Relaxed structures: Nb3Mn on amorphous SiO2

The learned potential PET-MAD made the oxide and the electrode by melting and quenching. DFT then relaxed the atoms toward forces of 0.1 eV/Å.

A periodic stack of oxide and electrode (Mn19Nb55O68Si34), relaxed in r2SCAN:
176
Lattice="10.5 0 0 0 10.5 0 0 0 24.35" pbc="T T T"
O 7.917 0.238 0.339
O 9.067 3.455 0.419
Si 6.53 5.212 0.397
O 2.856 5.111 0.516
Si 3.723 6.489 0.504
O 5.467 10.105 0.516
O 5.234 6.063 0.738
Si 4.143 0.453 1.03
Si 0.135 7.485 1.116
O 9.028 7.54 1.243
O 1.024 3.309 1.253
O 0.562 5.938 1.34
O 2.974 9.944 1.444
Si 9.998 2.897 1.616
Si 1.666 4.779 1.556
O 7.517 5.377 1.659
O 3.24 7.383 1.749
O 9.79 1.287 1.821
Si 8.275 0.642 1.874
O 0.903 8.462 2.153
O 4.353 1.515 2.252
Si 8.088 6.745 2.326
O 7.401 1.912 2.401
Si 2.497 8.694 2.351
O 6.847 7.681 2.724
O 9.53 3.736 2.916
O 7.972 9.996 2.944
O 2.196 4.686 3.083
O 5.729 3.558 3.378
Si 4.625 2.33 3.627
O 8.994 6.485 3.603
Si 6.951 8.957 3.731
Si 6.937 2.51 3.818
O 2.853 8.992 3.881
O 5.418 9.464 3.869
O 3.298 2.735 4.43
Si 9.693 3.544 4.506
Si 2.114 3.867 4.474
O 5.787 1.558 4.587
O 0.724 2.992 4.639
O 0.792 6.655 4.737
O 8.215 2.767 4.834
Si 4.154 9.124 4.864
Si 9.664 6.579 5.101
O 7.61 8.644 5.144
O 9.555 4.857 5.406
O 4.361 7.731 5.649
O 2.336 4.857 5.738
O 3.941 10.367 5.905
Si 1.565 6.366 6.191
Nb 8.462 8.196 6.89
Nb 5.363 0.983 7.102
Nb 7.761 2.654 7.185
Nb 0.073 10.305 7.291
Nb 2.555 1.813 7.515
Nb 9.641 5.308 7.625
Nb 3.889 7.458 7.552
Mn 7.617 0.387 7.803
Mn 3.178 9.867 7.788
Nb 6.834 6.073 8.229
Nb 0.909 7.724 8.156
Nb 2.03 4.578 8.274
Nb 10.021 2.171 8.591
Nb 6.008 9.024 8.7
Nb 4.748 3.343 8.781
Mn 8.022 4.19 9.118
Mn 8.757 7.011 9.228
Mn 1.418 10.395 9.203
Mn 3.989 0.657 9.519
Nb 9.026 9.818 9.475
Nb 6.624 1.451 9.795
Mn 3.254 8.713 9.765
Nb 1.872 2.406 10
Mn 2.286 6.625 10.12
Nb 0.113 5.155 10.311
Nb 5.093 6.761 10.325
Mn 6.103 4.191 10.484
Mn 7.243 8.28 10.519
Nb 0.844 8.335 10.825
Nb 8.982 2.78 10.944
Nb 3.204 4.748 10.98
Nb 7.722 5.67 11.316
Nb 5.09 9.789 11.338
Nb 2.591 0.081 11.84
Nb 10.473 0.448 11.773
Nb 4.36 2.425 11.768
Nb 7.677 0.224 12.228
Nb 9.06 7.857 12.267
Nb 1.203 3.106 12.544
Nb 3.416 7.539 12.495
Nb 7.095 2.946 12.932
Nb 5.314 5.316 12.852
Nb 1.171 6.084 12.883
Nb 6.467 8.194 13.165
Nb 9.427 4.703 13.317
Mn 5.453 0.924 13.403
Nb 1.143 8.884 13.58
Mn 9.396 1.973 13.722
Mn 3.067 4.692 13.699
Nb 3.063 1.946 14.429
Mn 0.845 1.12 14.453
Nb 4.069 9.404 14.503
Nb 9.263 9.971 14.451
Nb 7.27 5.706 14.575
Mn 4.717 6.524 14.955
Nb 5.385 3.329 15.064
Mn 2.228 6.947 15.08
Nb 9.874 7.37 15.093
Nb 7.141 0.805 15.268
Nb 0.591 4.094 15.28
Mn 8.289 3.2 15.381
Nb 6.811 8.363 15.994
Nb 1.374 9.798 16.126
Nb 3.11 4.838 16.195
Nb 4.572 0.486 16.451
Nb 9.734 1.666 16.462
Nb 8.827 5.565 16.598
Nb 3.758 7.869 16.697
Nb 2.055 2.05 16.974
Mn 6.931 3.789 17.009
Mn 4.234 2.844 17.138
Nb 5.809 5.78 17.204
Nb 1.048 6.751 17.201
Nb 8.998 9.172 17.188
O 8.092 0.673 17.772
Si 6.467 8.822 18.541
O 9.586 2.268 18.871
O 6.01 7.256 19.035
Si 8.07 1.622 19.053
O 7.086 2.962 19.064
O 1.865 2.091 19.244
O 4.544 2.616 19.293
O 1.337 6.199 19.592
O 5.511 5.067 19.737
O 7.899 8.883 19.743
O 5.73 9.82 19.789
Si 0.34 2.297 19.855
Si 5.792 3.493 19.913
Si 3.177 2.513 20.165
Si 6.17 6.427 20.405
O 7.76 0.921 20.48
O 0.32 3.779 20.515
O 2.866 4.028 20.645
Si 1.494 4.874 20.641
Si 7.089 9.93 20.717
O 0.174 1.046 20.82
O 7.637 5.956 20.917
Si 1.584 7.207 20.921
O 3.045 7.84 20.883
O 0.511 8.318 21.302
O 3.385 1.509 21.383
O 5.722 3.327 21.512
O 5.43 7.251 21.596
O 1.513 5.885 21.915
Si 4.093 8.034 22.107
Si 0.243 0.79 22.407
Si 8.357 6.074 22.376
O 4.102 9.641 22.393
O 6.937 9.68 22.355
O 8.025 2.91 22.454
O 8.882 7.569 22.548
Si 3.244 0.502 22.649
O 9.525 4.951 22.631
Si 10.164 8.508 22.685
O 1.674 0.175 22.787
O 9.74 10.076 22.76
Si 6.47 2.881 22.873
O 10.495 2.28 23.013
O 6.049 1.377 23.126
Si 9.348 3.427 23.191
O 7.198 5.86 23.441
O 3.598 7.305 23.457
Si 6.612 0.008 23.749
O 3.625 1.228 24.042
O 0.513 8.021 23.968
O 6.141 3.715 24.223

A periodic stack of oxide and electrode (Mn19Nb55O68Si34), relaxed in r2SCAN:
176
Lattice="10.5 0 0 0 10.5 0 0 0 26.7805" pbc="T T T"
O 2.272 7.706 0.273
O 7.092 7.91 0.407
O 5.701 5.596 0.571
Si 3.491 8.658 0.773
Si 5.453 4.077 1.075
O 7.478 10.437 1.134
O 9.518 4.132 1.348
Si 6.085 7.002 1.296
O 6.893 3.438 1.404
Si 0.346 5.06 1.391
O 4.685 7.812 1.48
O 1.711 4.213 1.614
O 2.984 9.795 1.791
Si 8.306 3.462 2.184
O 2.74 1.909 2.312
O 4.339 4.053 2.258
O 8.72 1.923 2.45
Si 2.827 3.506 2.547
Si 8.002 0.474 2.565
O 0.15 6.152 2.563
O 6.879 6.616 2.664
Si 2.575 0.4 2.886
O 9.062 9.886 3.1
O 1.048 0.132 3.31
O 8.011 4.312 3.532
O 6.802 0.653 3.649
Si 7.524 5.811 3.929
Si 10.385 9.783 4.024
O 2.523 3.904 4.083
Si 10.448 6.694 4.072
O 3.525 0.271 4.182
O 0.329 8.252 4.151
O 8.875 6.534 4.481
O 4.886 7.968 4.679
O 0.199 2.344 5.045
O 6.328 5.693 5.03
O 1.039 5.94 5.003
Si 6.705 0.769 5.272
Si 2.272 4.945 5.299
Si 5.039 6.549 5.524
O 10.03 10.375 5.5
O 3.676 5.693 5.603
Si 3.83 0.719 5.701
O 5.285 1.494 5.668
O 8.044 1.551 5.822
Si 9.654 1.392 5.932
O 6.613 9.745 5.867
Si 5.284 8.824 6.054
O 2.562 1.531 6.286
Si 1.254 2.491 6.329
O 1.781 4 6.542
O 4.086 9.828 6.542
O 5.405 7.413 6.905
O 10.482 1.926 7.324
Nb 7.722 5.293 8.852
Nb 9.717 3.695 9.052
Nb 0.334 6.128 9.173
Nb 9.018 7.974 9.383
Nb 4.183 9.276 9.557
Nb 4.841 2.069 9.738
Nb 7.149 10.172 9.673
Nb 0.986 8.95 9.891
Nb 9.456 0.519 10.025
Nb 3.153 6.714 10.161
Nb 2.743 3.953 10.325
Nb 7.317 2.842 10.398
Nb 6.337 7.56 10.483
Nb 2.642 1.198 10.738
Mn 0.767 4.96 11.139
Nb 5.458 5.021 11.111
Nb 8.607 5.702 11.261
Mn 2.75 9.313 11.442
Nb 10.065 2.827 11.507
Nb 5.428 10.396 11.7
Nb 8.603 8.729 11.913
Nb 0.679 7.351 12.057
Nb 0.562 0.028 12.393
Nb 4.794 2.676 12.449
Nb 8.024 1.022 12.458
Nb 4.377 7.919 12.468
Nb 2.853 5.496 12.873
Nb 2.077 2.623 13.075
Nb 7.543 3.799 13.225
Mn 10.384 4.723 13.261
Mn 3.395 0.317 13.391
Nb 6.486 6.49 13.543
Mn 8.889 6.636 13.696
Mn 10.094 2.607 13.93
Mn 5.982 0.943 14.142
Mn 4.485 4.31 14.224
Nb 2.261 8.78 14.188
Mn 9.544 0.432 14.384
Mn 10.208 8.806 14.498
Nb 7.588 9.27 14.455
Mn 4.957 9.375 14.587
Nb 0.637 6.46 14.856
Mn 7.899 1.711 15.108
Mn 6.039 3.095 15.107
Nb 1.333 0.743 15.345
Nb 3.797 6.582 15.277
Nb 1.79 4.059 15.429
Nb 3.937 1.759 15.565
Nb 8.825 4.515 15.604
Mn 6.269 5.262 15.813
Mn 8.621 7.094 15.829
Mn 9.978 2.481 16.259
Nb 6.161 7.729 16.28
Nb 6.241 0.063 16.704
Nb 0.691 8.453 16.773
Nb 3.586 9.165 16.899
Nb 9.221 0.203 16.985
Nb 4.573 4.298 17.242
Nb 7.102 2.656 17.449
Mn 2.305 6.104 17.386
Nb 1.83 2.681 17.509
Nb 10.478 5.452 17.538
Mn 8.209 8.503 17.627
Mn 4.575 6.849 17.982
Nb 1.791 0.176 18.249
Nb 7.343 5.62 18.162
Nb 9.384 3.083 18.547
Nb 4.456 1.403 18.703
Nb 5.999 8.704 18.887
Nb 2.206 7.717 19.004
Si 9.924 8.882 19.123
Nb 7.605 0.29 19.178
Nb 2.839 4.565 19.23
O 9.258 5.355 19.378
Nb 5.815 3.411 19.788
Nb 5.139 5.846 19.916
O 2.843 0.776 20.151
O 0.133 7.598 20.173
Si 9.793 6.287 20.603
O 9.449 9.773 20.573
O 1.471 3.078 20.791
Si 2.058 1.567 21.276
O 9.439 3.214 21.494
O 0.354 5.414 21.498
O 8.581 6.709 21.585
Si 0.401 3.845 21.772
O 0.752 0.767 21.863
O 6.802 3.058 21.92
Si 9.874 10.421 21.98
O 8.568 0.879 22.286
Si 8.305 2.439 22.34
O 6.268 7.665 22.379
O 3.479 7.325 22.484
O 2.955 2.049 22.565
Si 7.615 6.841 22.839
O 3.243 4.719 22.962
Si 4.879 7.862 23.195
O 0.907 3.557 23.29
O 7.09 5.401 23.345
O 9.961 9.486 23.303
Si 6.769 3.849 23.424
Si 2.512 3.337 23.451
Si 3.328 6.162 23.677
O 4.74 9.374 23.7
O 8.127 3.028 23.866
O 8.365 7.568 24.073
O 5.461 3.528 24.257
O 4.748 6.688 24.362
Si 9.52 8.598 24.584
O 2.201 6.215 24.807
O 4.669 1.133 24.992
O 2.962 3.089 24.973
O 0.351 7.896 25.143
Si 4.969 10.08 25.137
Si 4.503 2.688 25.259
O 6.503 9.898 25.543
O 8.94 9.374 25.894
Si 1.335 6.936 25.97
O 4.024 9.403 26.231
O 4.838 3.102 26.746
Si 7.522 9.391 26.676
O 0.477 5.824 26.758

A periodic stack of oxide and electrode (Mn19Nb55O68Si34), relaxed in r2SCAN:
176
Lattice="10.5 0 0 0 10.5 0 0 0 27.6237" pbc="T T T"
O 4.967 1.946 0.429
Si 9.295 7.923 1.139
O 2.797 0.753 1.253
O 7.857 8.658 1.323
Si 6.366 9.273 1.33
O 9.495 6.387 1.667
O 6.217 0.281 2.017
Si 5.464 1.722 1.951
O 5.467 8.182 2.116
O 10.367 8.669 2.068
O 0.699 0.462 2.528
O 6.099 3.102 2.619
O 1.579 6.152 2.645
Si 2.198 1.071 2.762
O 4.108 1.996 2.943
Si 10.48 5.973 2.914
O 3.795 4.707 2.996
O 10.276 4.413 3.24
Si 10.406 9.774 3.232
O 1.659 2.521 3.374
Si 4.703 3.473 3.464
Si 5.209 7.66 3.604
O 8.864 10.21 3.601
Si 2.79 5.827 3.683
O 2.877 0.026 3.849
O 3.689 7.179 3.798
O 9.444 2.199 4.032
Si 0.281 3.112 4.056
O 6.182 6.457 4.152
O 10.08 6.887 4.193
O 5.569 8.931 4.569
Si 8.727 0.92 4.672
O 0.606 9.422 4.651
O 7.15 1.218 4.982
O 4.857 3.597 5.059
O 2.239 5.36 5.122
Si 3.162 0.066 5.424
O 4.461 1.044 5.58
O 0.612 3.394 5.619
Si 6.703 6.387 5.701
Si 9.766 6.933 5.775
O 8.163 6.93 5.875
O 9.525 0.497 6.031
Si 5.983 1.066 6.073
O 6.743 4.872 6.242
Si 5.271 8.835 6.165
O 3.681 9.203 6.247
Si 0.289 9.882 6.241
O 1.829 0.442 6.274
Si 1.326 4.69 6.426
Si 5.51 3.877 6.506
O 0.028 5.745 6.523
O 5.683 7.337 6.604
O 10.04 8.34 6.554
O 6.198 10.084 6.809
O 6.082 2.396 7.045
O 4.609 4.495 7.668
Nb 0.468 1.815 8.322
Nb 2.001 9.926 8.423
Nb 2.731 3.88 8.595
Nb 9.971 9.044 8.696
Nb 7.504 10.209 8.818
Nb 5.646 2.33 9.391
Nb 8.668 3.341 9.352
Nb 5.435 5.616 9.541
Nb 2.716 7.241 9.46
Nb 2.95 1.365 9.87
Nb 0.626 4.959 9.92
Nb 5.076 9.915 9.867
Nb 8.658 6.378 10.021
Mn 6.949 8.112 9.999
Mn 9.233 1.109 10.079
Mn 0.597 8.051 10.449
Mn 0.761 2.643 10.614
Mn 0.678 0.083 10.688
Mn 6.398 3.971 10.877
Mn 4.72 7.489 10.916
Mn 7.199 1.334 10.999
Nb 3.462 3.87 11.177
Nb 8.731 9.174 11.314
Nb 2.924 9.372 11.353
Nb 8.953 3.67 11.881
Nb 2.122 6.426 11.993
Nb 4.875 1.402 12.056
Mn 4.786 5.805 12.292
Nb 7.165 6.524 12.258
Mn 0.989 3.903 12.51
Nb 9.854 6.424 12.539
Nb 5.968 9.274 12.478
Nb 2.223 1.369 12.704
Nb 10.116 1.117 12.811
Nb 6.306 3.864 13.244
Nb 0.791 8.94 13.196
Nb 7.441 1.206 13.577
Mn 3.423 7.219 13.836
Nb 3.455 4.375 13.967
Nb 8.267 8.657 14.018
Nb 3.826 9.614 14.215
Mn 1.56 2.905 14.58
Nb 9.502 3.407 14.626
Nb 0.902 5.901 14.63
Nb 5.609 7.017 14.665
Nb 4.526 1.706 14.887
Nb 8.147 5.876 15.226
Nb 9.347 0.11 15.423
Nb 1.655 0.731 15.518
Mn 9.917 7.618 15.557
Nb 1.989 8.378 15.778
Nb 6.319 10.023 15.793
Mn 7.492 2.208 15.894
Nb 5.757 4.081 15.901
Mn 1.476 4.318 16.269
Nb 3.48 5.88 16.651
Mn 7.785 8.469 16.772
Mn 9.722 5.123 16.888
Mn 4.903 8.173 16.97
Nb 10.315 2.243 17.075
Nb 3.141 2.824 17.081
Nb 3.57 10.275 17.295
Mn 1.14 6.686 17.353
Nb 5.787 1.696 17.579
Nb 6.421 6.348 17.576
Nb 0.325 9.561 17.675
Nb 7.956 3.733 17.756
Nb 8.254 0.304 18.117
Nb 9.331 7.135 18.103
Nb 5 4.304 18.518
Nb 0.953 4.579 18.484
Nb 2.52 7.998 18.623
Nb 5.991 9.199 18.698
Nb 1.471 1.155 18.779
O 7.613 10.401 20.061
Si 0.355 9.418 20.212
O 0.701 0.503 20.909
O 6.91 8.12 20.888
O 1.729 8.656 20.96
O 9.562 8.943 21.211
Si 7.999 9.379 21.238
O 2.805 6.428 21.633
O 4.376 8.45 21.617
O 5.367 5.972 21.677
Si 5.74 7.56 21.877
Si 2.807 8.027 21.956
O 1.189 2.701 22.166
Si 0.755 1.148 22.379
O 3.449 4.055 22.369
Si 3.957 5.578 22.409
O 7.598 9.833 22.758
Si 2.047 3.683 23.121
O 9.941 0.954 23.373
O 6.248 7.749 23.398
O 1.711 0.359 23.485
O 1.189 5.011 23.556
O 2.563 8.189 23.556
O 4.077 6.111 23.945
Si 7.025 9.022 24.046
O 2.428 2.93 24.491
Si 0.44 0.332 24.558
Si 3.245 7.276 24.734
O 5.963 9.894 24.915
O 10.136 6.639 25.037
O 8.188 8.447 25.006
Si 0.877 5.586 25.066
O 0.101 9.373 25.148
O 2.126 6.486 25.596
Si 9.657 8.108 25.589
O 0.611 1.461 25.726
O 4.122 8.196 25.72
Si 1.541 2.804 25.842
O 0.723 4.225 25.984
Si 4.914 9.558 26.12
O 3.831 0.241 26.419
O 2.592 2.566 27.033
O 9.648 8.017 27.192
O 5.797 9.343 27.452
Si 3.52 1.357 27.57
